Relaxed structures from a DFT study of these cases:
- bis(ethylcyclopentadienyl)ruthenium adsorbed on a full inhibitor layer of butanethiol (bound by BuSH + OH* → C4H9S* + H2O; 5.7 per nm²) on wurtzite CoO(0001) with 5.7 bridging OH per nm² (a model of cobalt's native oxide)
- the reaction Ru(EtCp)2 → C14H17Ru* + H* (by C-H scission; Ru(EtCp)2 = bis(ethylcyclopentadienyl)ruthenium) at a full inhibitor layer of butanethiol (bound by BuSH + OH* → C4H9S* + H2O; 5.7 per nm²) on wurtzite CoO(0001) with 5.7 bridging OH per nm² (a model of cobalt's native oxide)
- the reaction [C4H9S]* + Ru(EtCp)2 → EtCp* + [C4H9S]Ru(EtCp) (Ru(EtCp)2 = bis(ethylcyclopentadienyl)ruthenium) at a full inhibitor layer of butanethiol (bound by BuSH + OH* → C4H9S* + H2O; 5.7 per nm²) on wurtzite CoO(0001) with 5.7 bridging OH per nm² (a model of cobalt's native oxide)
- bis(ethylcyclopentadienyl)ruthenium adsorbed on a full inhibitor layer of butanethiol (bound by BuSH + OH* → C4H9S* + H2O; 5.7 per nm²), less one molecule per cell, on wurtzite CoO(0001) with 5.7 bridging OH per nm² (a model of cobalt's native oxide)
- the reaction Ru(EtCp)2 → C14H17Ru* + H* (by C-H scission; Ru(EtCp)2 = bis(ethylcyclopentadienyl)ruthenium) at a full inhibitor layer of butanethiol (bound by BuSH + OH* → C4H9S* + H2O; 5.7 per nm²), less one molecule per cell, on wurtzite CoO(0001) with 5.7 bridging OH per nm² (a model of cobalt's native oxide)
- the reaction O-H* + Ru(EtCp)2 → O-Ru(EtCp)* + EtCpH (Ru(EtCp)2 = bis(ethylcyclopentadienyl)ruthenium) at a full inhibitor layer of butanethiol (bound by BuSH + OH* → C4H9S* + H2O; 5.7 per nm²), less one molecule per cell, on wurtzite CoO(0001) with 5.7 bridging OH per nm² (a model of cobalt's native oxide)
- the reaction [C4H9S]* + Ru(EtCp)2 → EtCp* + [C4H9S]Ru(EtCp) (Ru(EtCp)2 = bis(ethylcyclopentadienyl)ruthenium) at a full inhibitor layer of butanethiol (bound by BuSH + OH* → C4H9S* + H2O; 5.7 per nm²), less one molecule per cell, on wurtzite CoO(0001) with 5.7 bridging OH per nm² (a model of cobalt's native oxide)

They can include metastable forms and reference structures, such as a clean host or a free molecule. Learned potentials proposed many of the starting structures, and made any amorphous part.

A slab (C32Co48H80O48S8), relaxed in r2SCAN+rVV10 with the first 40 atoms held:
216
Lattice="12.7368 0 0 -6.3684 11.0304 0 0 0 27.5" pbc="T T F"
H 1.754 0.906 6
H 8.122 0.905 6.001
H 0.161 3.662 6
H 6.529 3.664 6.001
H -1.429 6.42 6.001
H 4.937 6.42 6
H -3.023 9.176 6.001
H 3.343 9.177 6.001
O 1.616 0.841 6.953
O 7.983 0.842 6.953
O 4.662 0.851 7.036
O 11.029 0.853 7.035
O 0.023 3.599 6.952
O 3.07 3.609 7.035
O 6.391 3.6 6.953
O 9.437 3.61 7.036
O -1.568 6.356 6.953
O 1.477 6.366 7.035
O 4.799 6.357 6.953
O 7.845 6.368 7.035
O -3.161 9.113 6.953
O -0.115 9.124 7.035
O 3.206 9.114 6.953
O 6.253 9.125 7.036
Co -0.131 1.685 7.573
Co 6.237 1.686 7.574
Co -1.722 4.443 7.574
Co 4.645 4.444 7.574
Co -3.314 7.199 7.574
Co 3.053 7.201 7.574
Co -4.906 9.958 7.574
Co 1.461 9.959 7.574
Co 3.227 1.888 7.74
Co 9.595 1.89 7.74
Co 1.635 4.645 7.739
Co 8.002 4.647 7.74
Co 0.044 7.403 7.741
Co 6.411 7.405 7.739
Co -1.549 10.16 7.74
Co 4.818 10.162 7.739
O -0.087 1.841 9.528
O 6.281 1.841 9.529
O -1.636 4.582 9.546
O 4.732 4.582 9.546
O -3.227 7.342 9.546
O 3.141 7.343 9.546
O -4.742 10.126 9.522
O 1.626 10.127 9.523
O 3.157 1.802 9.688
O 9.525 1.802 9.688
O 1.623 4.579 9.669
O 7.991 4.58 9.67
O -0.129 7.332 9.659
O 6.239 7.332 9.658
O -1.652 10.083 9.685
O 4.716 10.083 9.684
Co 1.496 0.925 10.204
Co 7.865 0.926 10.205
Co -0.033 3.681 10.18
Co 6.335 3.681 10.18
Co 1.521 6.456 10.209
Co 7.889 6.456 10.209
Co 0.016 9.209 10.183
Co 6.384 9.209 10.183
Co 4.755 0.894 10.349
Co 11.123 0.895 10.348
Co -1.7 6.383 10.314
Co 4.668 6.384 10.314
Co -3.24 9.142 10.317
Co 3.128 9.143 10.317
Co 3.193 3.642 10.351
Co 9.561 3.642 10.35
O 1.383 0.999 12.14
O 7.751 0.999 12.14
O 0.163 3.752 12.096
O 6.532 3.752 12.096
O 1.347 6.541 12.133
O 7.715 6.541 12.133
O 0.143 9.295 12.095
O 6.511 9.294 12.094
O 4.713 0.824 12.314
O 11.081 0.824 12.314
O 3.205 3.582 12.313
O 9.574 3.582 12.312
O -1.677 6.308 12.279
O 4.691 6.308 12.279
O -3.18 9.046 12.292
O 3.188 9.046 12.292
Co 1.679 4.736 12.821
Co 8.048 4.736 12.821
Co -0.2 7.485 12.835
Co 6.168 7.485 12.835
Co -4.686 10.209 12.834
Co 1.683 10.209 12.835
Co 3.044 1.714 12.929
Co 9.412 1.714 12.929
Co -0.148 1.948 12.872
Co 6.22 1.948 12.873
Co -1.497 4.449 12.929
Co 4.871 4.449 12.929
Co -3.346 7.188 12.922
Co 3.022 7.188 12.922
Co -1.543 9.973 12.914
Co 4.825 9.974 12.914
S 2.729 0.162 14.712
S 9.098 0.163 14.712
S -0.627 3.269 14.703
S 5.74 3.269 14.703
S 2.709 5.666 14.709
S 9.077 5.666 14.709
S -0.667 8.795 14.682
S 5.702 8.795 14.682
H 0.491 0.407 15.613
H 6.86 0.41 15.613
H 0.481 5.95 15.615
H 6.848 5.952 15.612
H 3.604 2.875 15.735
H 9.974 2.873 15.735
H -2.793 8.409 15.733
H 3.576 8.409 15.734
C 1.481 0.736 15.941
C 7.85 0.737 15.941
H 1.492 1.828 15.943
H 7.862 1.829 15.945
C 1.475 6.27 15.937
C 7.842 6.27 15.936
H 1.498 7.362 15.934
H 7.867 7.362 15.934
C -1.757 8.25 16.041
C 4.612 8.251 16.042
C 4.638 2.725 16.055
C 11.008 2.726 16.055
H 4.796 1.652 16.195
H 11.169 1.654 16.198
H -1.604 7.176 16.174
H 4.767 7.177 16.177
H -1.677 4.563 17.149
H -1.681 10.078 17.148
H 4.688 10.081 17.145
H 4.693 4.559 17.153
C 1.81 0.186 17.315
C 8.177 0.184 17.315
C -1.442 3.506 17.324
C 4.926 3.502 17.326
H 1.731 4.626 17.287
H 8.093 4.624 17.285
C 1.804 5.72 17.312
C 8.168 5.718 17.311
C -1.452 9.019 17.313
C 4.919 9.023 17.312
H -4.629 10.122 17.291
H 1.738 10.12 17.289
H -0.37 3.459 17.547
H 5.998 3.452 17.548
H -0.377 8.963 17.523
H 5.993 8.968 17.521
H 2.851 0.424 17.561
H 9.218 0.421 17.562
H 2.846 5.956 17.557
H 9.21 5.951 17.558
H -0.141 0.46 18.182
H 6.226 0.46 18.179
H -0.146 6.001 18.176
H 6.217 6 18.172
H 3.061 3.062 18.304
H 9.43 3.064 18.303
H -3.307 8.577 18.309
H 3.064 8.582 18.311
C 0.895 0.742 18.4
C 7.262 0.739 18.4
H 0.926 1.838 18.369
H 7.296 1.834 18.374
C 0.89 6.277 18.398
C 7.253 6.275 18.395
H 0.927 7.372 18.372
H 7.291 7.371 18.369
C 4.133 2.983 18.519
C 10.502 2.989 18.519
C -2.234 8.498 18.513
C 4.138 8.504 18.514
H -2.026 7.429 18.642
H 4.347 7.436 18.645
H 4.339 1.914 18.651
H 10.712 1.921 18.654
H -2.063 4.813 19.677
H 4.312 4.804 19.682
H -2.045 10.317 19.678
H 4.326 10.326 19.673
C 1.286 0.263 19.79
C 7.649 0.253 19.789
C -1.904 3.739 19.801
C 4.466 3.728 19.803
H 1.305 4.697 19.825
H 7.666 4.695 19.822
C 1.277 5.789 19.786
C 7.637 5.787 19.784
C -1.888 9.241 19.796
C 4.484 9.251 19.794
H -5.047 10.201 19.833
H 1.314 10.191 19.828
H 2.279 0.632 20.062
H 8.642 0.619 20.065
H -0.857 3.591 20.076
H 5.513 3.576 20.078
H 8.63 6.149 20.061
H 2.271 6.151 20.061
H -0.839 9.09 20.06
H 5.533 9.101 20.058
H 6.942 0.593 20.549
H 0.572 6.132 20.547
H 6.931 6.129 20.543
H 0.581 0.605 20.55
H 3.847 3.395 20.639
H 10.215 3.406 20.637
H -2.499 8.906 20.636
H 3.874 8.918 20.636

A slab (C42Co48H90O49RuS7), relaxed in r2SCAN+rVV10 with the first 40 atoms held:
237
Lattice="12.7368 0 0 -6.3684 11.0304 0 0 0 32.5" pbc="T T F"
H 1.754 0.906 6.001
H 8.122 0.905 6.001
H 0.161 3.662 6
H 6.529 3.664 6.001
H -1.429 6.42 6.001
H 4.937 6.42 6.001
H -3.023 9.176 6.001
H 3.343 9.177 6.001
O 1.616 0.841 6.953
O 7.983 0.842 6.953
O 4.662 0.851 7.036
O 11.029 0.853 7.035
O 0.023 3.599 6.952
O 3.07 3.609 7.035
O 6.391 3.6 6.953
O 9.437 3.61 7.036
O -1.568 6.356 6.953
O 1.477 6.366 7.036
O 4.799 6.357 6.953
O 7.845 6.368 7.035
O -3.161 9.113 6.953
O -0.115 9.124 7.035
O 3.206 9.114 6.953
O 6.253 9.125 7.036
Co -0.131 1.685 7.573
Co 6.237 1.686 7.574
Co -1.722 4.443 7.574
Co 4.645 4.444 7.574
Co -3.314 7.199 7.574
Co 3.053 7.201 7.574
Co -4.906 9.958 7.574
Co 1.461 9.959 7.574
Co 3.227 1.888 7.74
Co 9.595 1.89 7.74
Co 1.635 4.645 7.739
Co 8.002 4.647 7.74
Co 0.044 7.403 7.741
Co 6.411 7.405 7.74
Co -1.549 10.16 7.74
Co 4.818 10.162 7.739
O -0.103 1.843 9.532
O 6.28 1.862 9.528
O -1.638 4.564 9.54
O 4.741 4.586 9.548
O -3.235 7.343 9.534
O 3.153 7.343 9.542
O 1.606 10.119 9.532
O -4.769 10.156 9.512
O 3.154 1.807 9.691
O 9.513 1.799 9.69
O 1.63 4.576 9.668
O 8.007 4.606 9.677
O -0.139 7.339 9.662
O 6.274 7.334 9.669
O -1.634 10.095 9.684
O 4.711 10.095 9.685
Co 1.486 0.946 10.209
Co 7.852 0.927 10.2
Co -0.032 3.683 10.183
Co 6.355 3.702 10.185
Co 1.521 6.457 10.18
Co -3.253 9.157 10.245
Co 0.011 9.206 10.235
Co 6.378 9.216 10.186
Co 4.757 0.908 10.342
Co -1.719 6.37 10.295
Co 4.691 6.394 10.301
Co 7.912 6.468 10.289
Co 3.126 9.145 10.302
Co 11.11 0.901 10.366
Co 3.201 3.646 10.354
Co 9.557 3.638 10.363
O 7.715 0.971 12.139
O 0.195 3.755 12.096
O 6.587 3.784 12.1
O 1.36 6.545 12.105
O 6.478 9.309 12.101
O 1.378 1.024 12.15
O -1.728 6.219 12.238
O 7.796 6.586 12.219
O -3.257 9.1 12.187
O 0.084 9.274 12.175
O 4.723 0.842 12.316
O 11.064 0.833 12.341
O 9.574 3.537 12.324
O 3.237 3.584 12.321
O 4.731 6.333 12.271
O 3.179 9.042 12.276
Co -0.249 7.415 12.716
Co 1.717 4.741 12.803
Co -1.63 9.985 12.85
Co -4.711 10.227 12.819
Co 1.66 10.176 12.813
Co 3.049 1.712 12.935
Co 9.373 1.679 12.94
Co -0.149 1.965 12.881
Co 6.22 1.99 12.862
Co -1.489 4.401 12.923
Co 4.908 4.479 12.892
Co 8.117 4.763 12.855
Co 3.049 7.181 12.889
Co 6.212 7.501 12.862
Co 4.804 9.98 12.921
Co -3.267 7.301 13.082
O -1.513 8.315 14.033
S 2.767 0.118 14.705
S 8.97 0.109 14.727
S -0.616 3.26 14.73
S 5.715 3.329 14.696
S 2.548 5.79 14.732
S 5.682 8.825 14.708
S 9.154 5.633 14.791
H 0.169 6.236 14.9
H -1.587 8.233 14.989
H 6.61 0.4 15.256
H 1.13 7.683 15.273
C 1.051 6.603 15.437
H 9.9 2.796 15.508
H 3.488 2.973 15.52
H 0.549 0.32 15.647
H 7.088 6.64 15.57
H 3.545 8.356 15.717
C 7.543 0.553 15.807
C 1.53 0.698 15.946
H 1.502 1.788 15.898
C 10.895 2.651 15.938
H 7.611 1.619 16.036
C 4.48 2.904 15.974
C 7.845 5.997 16.026
H 11.055 1.577 16.054
C 4.576 8.33 16.076
H 4.643 1.864 16.27
H 7.374 5.04 16.259
H 4.815 7.294 16.331
H 4.526 4.884 16.787
H 1.334 9.691 16.809
C 0.888 6.299 16.912
H -1.242 6.575 16.897
H 0.849 5.212 17.048
H -3.906 7.628 17.023
H 4.412 10.257 16.992
H -1.875 4.441 17.11
C 1.197 10.747 17.073
C 4.576 3.854 17.157
C 1.882 0.236 17.349
C -1.742 3.367 17.269
C 8.426 6.638 17.273
H -0.342 8.018 17.335
C 4.753 9.253 17.27
H -4.547 10.173 17.406
H -0.915 10.464 17.351
H 1.765 6.657 17.461
C -0.38 6.93 17.476
H 5.819 9.342 17.514
H 2.922 0.504 17.571
H 2.495 3.637 17.602
H -3.468 6.037 17.635
H -0.742 3.226 17.693
H 5.546 3.739 17.655
H 2.071 11.026 17.672
H 8.947 3.063 17.837
C -0.072 10.892 17.907
H 6.059 0.924 18.042
H 6.551 7.373 18.023
H -0.075 0.576 18.195
C 9.944 2.847 18.245
C 3.444 3.622 18.151
H 2.93 8.646 18.24
H 10.02 1.754 18.3
H 0.994 1.964 18.253
C 0.962 0.877 18.385
C 7.387 6.766 18.382
C 3.99 8.759 18.494
H 3.538 2.62 18.586
H 6.97 5.776 18.605
H 3.254 5.662 18.839
H 4.348 7.758 18.763
C -0.572 6.603 18.95
H -0.646 5.523 19.096
H 0.47 9.204 19.15
C 3.413 4.666 19.258
C 0.076 10.215 19.265
H 7.11 2.634 19.403
H -1.477 7.063 19.353
H -4.329 8.358 19.441
H 3.768 10.694 19.445
H 0.276 6.955 19.544
C 10.077 3.44 19.641
H 9.942 4.525 19.62
C 7.963 7.381 19.65
C 4.136 9.692 19.688
C 1.356 0.534 19.814
H 4.354 4.68 19.811
H -0.877 10.136 19.793
H 0.765 10.773 19.905
H 2.375 0.876 20.02
H -1.664 3.242 20.049
H 2.608 4.471 19.971
H 5.184 9.792 19.983
H -5.042 10.487 19.989
H 8.752 6.75 20.069
C 6.525 2.895 20.273
H 9.34 3.024 20.33
H 5.026 1.241 20.388
H 7.199 7.516 20.419
H 0.694 1.009 20.542
H 3.576 9.33 20.552
C 5.421 2.157 20.798
H 7.475 4.802 20.969
C 6.72 4.042 21.103
H 9.214 0.501 21.489
H 3.456 0.432 22.024
C 4.924 2.837 21.956
C 5.733 4.005 22.136
Ru 7.005 2.244 22.296
H 2.833 2.859 22.275
C 8.707 0.881 22.362
H 0.742 10.385 22.729
C 3.727 2.458 22.769
H 9.834 2.757 22.813
H 5.602 4.739 22.917
C 7.595 0.274 23.02
C 3.557 0.958 22.975
C 9.037 2.077 23.069
H 4.424 0.543 23.491
H 2.663 0.745 23.564
H 3.791 2.962 23.738
H 8.076 4.985 23.859
C 7.242 1.099 24.131
C 8.129 2.224 24.167
H 9.703 4.572 24.398
C 8.661 4.641 24.714
H 6.45 0.91 24.84
C 8.141 3.297 25.21
H 8.604 5.394 25.5
H 7.126 3.411 25.6
H 8.756 2.96 26.054

A slab (C42Co48H90O49RuS7), relaxed in r2SCAN+rVV10 with the first 40 atoms held:
237
Lattice="12.7368 0 0 -6.3684 11.0304 0 0 0 32.5" pbc="T T F"
H 1.754 0.906 6.001
H 8.122 0.905 6.001
H 0.161 3.662 6
H 6.529 3.664 6.001
H -1.429 6.42 6.001
H 4.937 6.42 6.001
H -3.023 9.176 6.001
H 3.343 9.177 6.001
O 1.616 0.841 6.953
O 7.983 0.842 6.953
O 4.662 0.851 7.036
O 11.029 0.853 7.035
O 0.023 3.599 6.952
O 3.07 3.609 7.035
O 6.391 3.6 6.953
O 9.437 3.61 7.036
O -1.568 6.356 6.953
O 1.477 6.366 7.036
O 4.799 6.357 6.953
O 7.845 6.368 7.035
O -3.161 9.113 6.953
O -0.115 9.124 7.035
O 3.206 9.114 6.953
O 6.253 9.125 7.036
Co -0.131 1.685 7.573
Co 6.237 1.686 7.574
Co -1.722 4.443 7.574
Co 4.645 4.444 7.574
Co -3.314 7.199 7.574
Co 3.053 7.201 7.574
Co -4.906 9.958 7.574
Co 1.461 9.959 7.574
Co 3.227 1.888 7.74
Co 9.595 1.89 7.74
Co 1.635 4.645 7.739
Co 8.002 4.647 7.74
Co 0.044 7.403 7.741
Co 6.411 7.405 7.739
Co -1.549 10.16 7.74
Co 4.818 10.162 7.739
O -0.106 1.844 9.529
O 6.278 1.865 9.53
O -1.643 4.559 9.54
O 4.742 4.593 9.547
O -3.237 7.342 9.535
O 3.152 7.348 9.54
O 1.598 10.128 9.534
O -4.766 10.152 9.509
O 3.157 1.81 9.689
O 9.504 1.804 9.691
O 1.626 4.578 9.667
O 8.007 4.609 9.678
O -0.141 7.349 9.661
O 6.275 7.335 9.669
O -1.637 10.102 9.685
O 4.704 10.097 9.684
Co 1.487 0.946 10.195
Co 7.846 0.933 10.217
Co -0.036 3.683 10.181
Co 6.355 3.706 10.186
Co 1.519 6.462 10.172
Co -3.249 9.156 10.249
Co 0.006 9.215 10.244
Co 6.374 9.219 10.177
Co 3.201 3.65 10.346
Co -1.717 6.369 10.285
Co 4.689 6.4 10.302
Co 7.911 6.469 10.296
Co 3.117 9.151 10.301
Co 4.757 0.912 10.353
Co 11.103 0.907 10.359
Co 9.552 3.641 10.374
O 1.383 1.017 12.132
O 0.196 3.747 12.093
O 6.588 3.801 12.101
O 1.357 6.545 12.096
O 6.471 9.319 12.091
O 7.706 0.984 12.16
O -1.708 6.203 12.225
O 7.79 6.592 12.228
O -3.253 9.09 12.191
O 0.07 9.282 12.185
O 11.06 0.84 12.334
O 4.722 0.854 12.328
O 9.567 3.539 12.337
O 3.24 3.591 12.312
O 4.724 6.347 12.271
O 3.161 9.047 12.274
Co -0.248 7.414 12.713
Co 1.713 4.74 12.79
Co -4.71 10.22 12.801
Co 1.646 10.183 12.824
Co 3.039 1.724 12.923
Co -0.138 1.951 12.877
Co 6.212 2.019 12.871
Co -1.486 4.386 12.92
Co 4.906 4.495 12.885
Co 8.114 4.774 12.877
Co 3.035 7.185 12.889
Co 6.206 7.519 12.862
Co -1.639 9.994 12.879
Co 4.789 9.988 12.9
Co 9.375 1.679 12.957
Co -3.245 7.272 13.064
O -1.512 8.295 14.036
S 2.774 0.117 14.674
S 8.964 0.1 14.742
S -0.597 3.234 14.725
S 5.701 3.379 14.715
S 2.536 5.772 14.72
S 5.637 8.846 14.695
S 9.139 5.632 14.809
H 0.152 6.192 14.889
H -1.582 8.185 14.989
H 6.626 0.584 15.184
H 1.1 7.623 15.344
H 3.442 3.027 15.447
H 6.871 6.118 15.509
C 1.027 6.535 15.452
H 3.467 8.409 15.636
H 0.597 0.343 15.709
H 9.978 2.888 15.708
C 7.538 0.609 15.788
H 11.015 1.465 15.87
C 4.416 2.903 15.926
C 7.857 6.328 15.932
C 1.614 0.577 16.034
C 10.986 2.552 15.966
H 7.986 7.412 15.956
C 4.488 8.302 16.007
H 7.693 1.65 16.085
H 1.691 1.657 16.171
H 4.545 1.843 16.154
H 4.672 7.24 16.18
H 1.087 9.691 16.7
H 4.408 4.814 16.886
C 0.853 6.154 16.908
H -1.293 6.255 16.925
H 0.861 5.063 16.995
H -1.123 10.695 17.004
C 1.017 10.743 17.005
H -4.547 9.785 17.149
H 4.412 10.156 17.074
C 4.489 3.76 17.177
H 7.757 4.668 17.292
C 7.965 5.744 17.33
H -0.506 7.783 17.278
C 4.685 9.113 17.274
C -4.405 10.862 17.31
C -1.392 2.969 17.379
H -1.503 4.053 17.484
H 1.704 6.527 17.489
C -0.453 6.703 17.472
H 5.745 9.109 17.549
H -3.342 11.003 17.536
H -0.338 2.735 17.575
H 2.411 3.457 17.607
H 5.463 3.636 17.668
H 8.992 5.855 17.7
H 1.847 10.919 17.701
C -0.322 10.979 17.698
H 5.919 1.024 17.883
H 5.98 6.349 17.875
C 3.364 3.42 18.148
H 10.484 1.175 18.18
H 2.8 8.562 18.163
H 0.065 0.198 18.271
H 9.424 2.571 18.254
C 6.994 6.439 18.279
H 7.223 7.511 18.292
C 10.464 2.25 18.396
C 3.862 8.564 18.435
C 1.132 0.294 18.503
H 3.481 2.383 18.49
H 4.14 7.517 18.6
H 1.312 1.362 18.672
H -0.267 9.15 18.861
H 3.154 5.393 19.004
C -0.591 6.441 18.965
C -0.457 10.215 19.007
H -0.549 5.369 19.175
C 3.311 4.365 19.339
H -1.533 6.827 19.362
H -1.46 10.314 19.43
H 0.225 6.912 19.522
H -5.112 9.479 19.64
H 3.673 10.37 19.631
H 7.745 1.88 19.663
H 6.758 4.827 19.707
C 7.027 5.884 19.694
C 4.066 9.352 19.722
C 10.894 2.485 19.837
C -4.906 10.546 19.769
H 0.248 10.586 19.753
H 4.247 4.338 19.904
H -0.806 2.169 19.986
H 2.496 4.111 20.021
H 5.129 9.429 19.969
H -3.847 10.646 20.024
H -1.908 3.544 20.1
H 8.027 5.97 20.13
H 5.115 1.626 20.189
H 6.33 6.413 20.349
H 10.271 1.925 20.538
C 7.226 2.292 20.516
H 3.565 8.875 20.567
H -5.488 10.898 20.625
C 5.829 2.163 20.794
H 2.993 1.928 21.215
H 1.658 9.726 21.456
C 7.808 3.073 21.562
H 8.842 3.372 21.63
C 5.539 2.854 22.015
H 10.275 0.023 22.102
C 3.194 1.938 22.289
Ru 6.974 1.248 22.408
H 3.789 4.003 22.351
H -0.881 9.766 22.357
C 1.312 10.218 22.352
C 6.772 3.414 22.483
H 3.579 0.954 22.565
C 4.194 3.029 22.651
H 2.242 2.096 22.8
C -0.034 10.24 22.83
C 9.992 0.072 23.158
C 2.136 10.961 23.258
H 10.079 2.226 23.353
H 6.892 3.997 23.384
H 11.629 1.41 23.622
H 4.087 10.229 23.635
H 4.323 3.074 23.736
C 10.552 1.342 23.786
C -0.055 11.002 24.039
C 7.648 0.415 24.301
H 5.446 0.176 24.649
H 10.381 1.366 24.864
H 7.955 1.018 25.143

A slab (C42Co48H90O49RuS7), relaxed in r2SCAN+rVV10 with the first 40 atoms held:
237
Lattice="12.7368 0 0 -6.3684 11.0304 0 0 0 32.5" pbc="T T F"
H 1.754 0.906 6.001
H 8.122 0.905 6.001
H 0.161 3.662 6
H 6.529 3.664 6.001
H -1.429 6.42 6.001
H 4.937 6.42 6.001
H -3.023 9.176 6.001
H 3.343 9.177 6.001
O 1.616 0.841 6.953
O 7.983 0.842 6.953
O 4.662 0.851 7.036
O 11.029 0.853 7.035
O 0.023 3.599 6.952
O 3.07 3.609 7.035
O 6.391 3.6 6.953
O 9.437 3.61 7.036
O -1.568 6.356 6.953
O 1.477 6.366 7.036
O 4.799 6.357 6.953
O 7.845 6.368 7.035
O -3.161 9.113 6.953
O -0.115 9.124 7.035
O 3.206 9.114 6.953
O 6.253 9.125 7.036
Co -0.131 1.685 7.573
Co 6.237 1.686 7.574
Co -1.722 4.443 7.574
Co 4.645 4.444 7.574
Co -3.314 7.199 7.574
Co 3.053 7.201 7.574
Co -4.906 9.958 7.574
Co 1.461 9.959 7.574
Co 3.227 1.888 7.74
Co 9.595 1.89 7.74
Co 1.635 4.645 7.739
Co 8.002 4.647 7.74
Co 0.044 7.403 7.741
Co 6.411 7.405 7.739
Co -1.549 10.16 7.74
Co 4.818 10.162 7.739
O -0.108 1.843 9.531
O 6.281 1.863 9.53
O -1.644 4.563 9.542
O 4.743 4.592 9.546
O -3.237 7.343 9.536
O 3.151 7.347 9.54
O 1.599 10.123 9.534
O -4.768 10.151 9.51
O 3.155 1.809 9.689
O 9.507 1.804 9.693
O 1.625 4.579 9.666
O 8.008 4.61 9.677
O -0.144 7.345 9.661
O 6.277 7.337 9.669
O -1.635 10.099 9.685
O 4.708 10.098 9.686
Co 1.486 0.945 10.195
Co 7.85 0.929 10.213
Co -0.037 3.685 10.178
Co 6.357 3.706 10.183
Co 1.517 6.463 10.172
Co -3.25 9.156 10.249
Co 0.007 9.21 10.245
Co 6.375 9.219 10.185
Co 4.756 0.909 10.345
Co 3.201 3.65 10.344
Co -1.721 6.37 10.297
Co 4.691 6.4 10.298
Co 7.912 6.469 10.295
Co 3.121 9.151 10.301
Co 11.103 0.905 10.367
Co 9.553 3.641 10.374
O 1.383 1.018 12.133
O 0.194 3.754 12.09
O 6.59 3.792 12.098
O 1.356 6.548 12.097
O 6.475 9.312 12.101
O 7.715 0.976 12.155
O -1.726 6.211 12.239
O 7.796 6.589 12.226
O -3.249 9.095 12.191
O 0.08 9.278 12.185
O 4.722 0.846 12.318
O 11.058 0.835 12.343
O 9.565 3.54 12.338
O 3.241 3.59 12.308
O 4.732 6.345 12.266
O 3.176 9.048 12.274
Co -0.252 7.415 12.716
Co 1.719 4.742 12.786
Co -4.708 10.223 12.807
Co 1.659 10.178 12.822
Co 3.042 1.723 12.92
Co -0.141 1.954 12.869
Co 6.213 2.004 12.858
Co -1.488 4.389 12.926
Co 4.911 4.491 12.88
Co 8.112 4.772 12.877
Co 3.044 7.186 12.88
Co 6.212 7.509 12.87
Co -1.629 9.992 12.876
Co 4.8 9.983 12.918
Co 9.371 1.681 12.962
Co -3.262 7.293 13.084
O -1.509 8.302 14.042
S 2.78 0.125 14.676
S 8.958 0.101 14.75
S -0.588 3.236 14.718
S 5.696 3.351 14.697
S 2.56 5.785 14.71
S 5.672 8.836 14.712
S 9.146 5.633 14.812
H 0.172 6.176 14.886
H -1.579 8.199 14.995
H 6.595 0.49 15.159
H 1.102 7.635 15.291
C 1.047 6.549 15.429
H 3.44 3.052 15.453
H 0.596 0.35 15.692
H 9.983 2.904 15.694
H 7.327 6.96 15.718
H 3.54 8.314 15.702
C 7.497 0.55 15.777
H 11.025 1.49 15.904
C 4.416 2.919 15.927
C 1.606 0.619 16.01
C 10.991 2.58 15.966
H 7.604 1.595 16.08
H 1.659 1.706 16.1
H 7.197 5.246 16.147
C 7.886 6.091 16.072
C 4.569 8.296 16.066
H 4.527 1.862 16.175
H 4.826 7.258 16.295
H 1.162 9.629 16.692
H 4.467 4.854 16.841
C 0.899 6.202 16.895
H -1.244 6.256 16.914
H -1.131 10.38 16.935
H 0.942 5.114 17.009
H 4.374 10.194 17.039
C 0.994 10.672 16.989
C 4.519 3.805 17.156
H -4.542 9.889 17.221
H -3.518 7.239 17.312
H -0.496 7.798 17.279
C 4.722 9.185 17.288
C -4.409 10.974 17.323
C -1.387 3.048 17.362
H -1.476 4.138 17.417
C 8.547 6.377 17.41
H 3.021 0.107 17.545
H 1.745 6.615 17.457
C -0.416 6.719 17.463
H 5.784 9.273 17.546
H -0.339 2.806 17.57
H 2.438 3.532 17.597
H 5.489 3.662 17.648
C -0.388 10.796 17.628
H 5.721 0.826 17.739
H 9.179 5.525 17.694
H 1.779 10.911 17.718
C 3.391 3.518 18.14
H 0.053 0.366 18.242
H 10.423 1.315 18.226
H 6.892 7.484 18.229
H 2.897 8.525 18.22
H 9.428 2.757 18.284
C 10.457 2.395 18.411
C 1.118 0.473 18.481
H 3.505 2.502 18.536
C 7.533 6.642 18.519
C 3.954 8.638 18.487
H 1.3 1.547 18.588
H 6.872 5.774 18.624
H 4.324 7.63 18.712
H 3.126 5.524 18.901
H -0.115 9.082 18.928
C -0.542 6.433 18.952
C -0.475 10.11 18.984
H 7.3 1.872 19.075
H -0.46 5.361 19.144
C 3.342 4.523 19.281
H -1.496 6.779 19.355
H -1.503 10.078 19.356
H 0.259 6.922 19.515
H 3.608 10.493 19.569
C 4.08 9.518 19.724
H -5.165 9.731 19.725
H 0.13 10.635 19.726
C 10.932 2.65 19.834
H 4.3 4.564 19.805
H -3.876 7.814 19.772
C -4.942 10.798 19.793
C 6.919 2.394 19.94
C 8.206 6.941 19.851
H -0.79 2.266 19.976
H 2.567 4.27 20.01
H 5.129 9.694 19.972
H -3.882 10.894 20.05
H -1.784 3.72 20.061
H 4.895 1.488 20.239
H 8.823 6.099 20.174
H 8.592 3.787 20.457
H 0.846 0.178 20.622
C 5.644 2.197 20.556
H 10.278 2.171 20.565
H 7.476 7.139 20.639
H 3.608 9.055 20.593
C 7.605 3.411 20.672
H 1.573 9.982 21.402
H 2.934 1.981 21.545
C 5.533 3.087 21.675
C 6.755 3.837 21.737
Ru 7.199 1.722 21.998
H 9.923 0.622 22.114
C 1.537 10.696 22.209
H 3.822 4.19 22.258
C 3.367 2.109 22.539
H 6.985 4.596 22.471
C 8.955 0.558 22.588
C 4.345 3.275 22.565
H 3.871 1.177 22.806
H 9.693 3.722 22.84
H 10.985 2.554 23.105
H -0.511 10.393 23.061
C 0.434 10.914 23.09
H 2.546 2.27 23.239
C 10.25 3.184 23.61
H 4.694 3.454 23.586
C 8.51 1.34 23.704
C 7.175 0.912 24.009
H -1.942 3.907 24.218
C 9.302 2.354 24.468
H 6.56 1.311 24.803
H 8.606 3.013 24.995
H 9.878 1.835 25.244
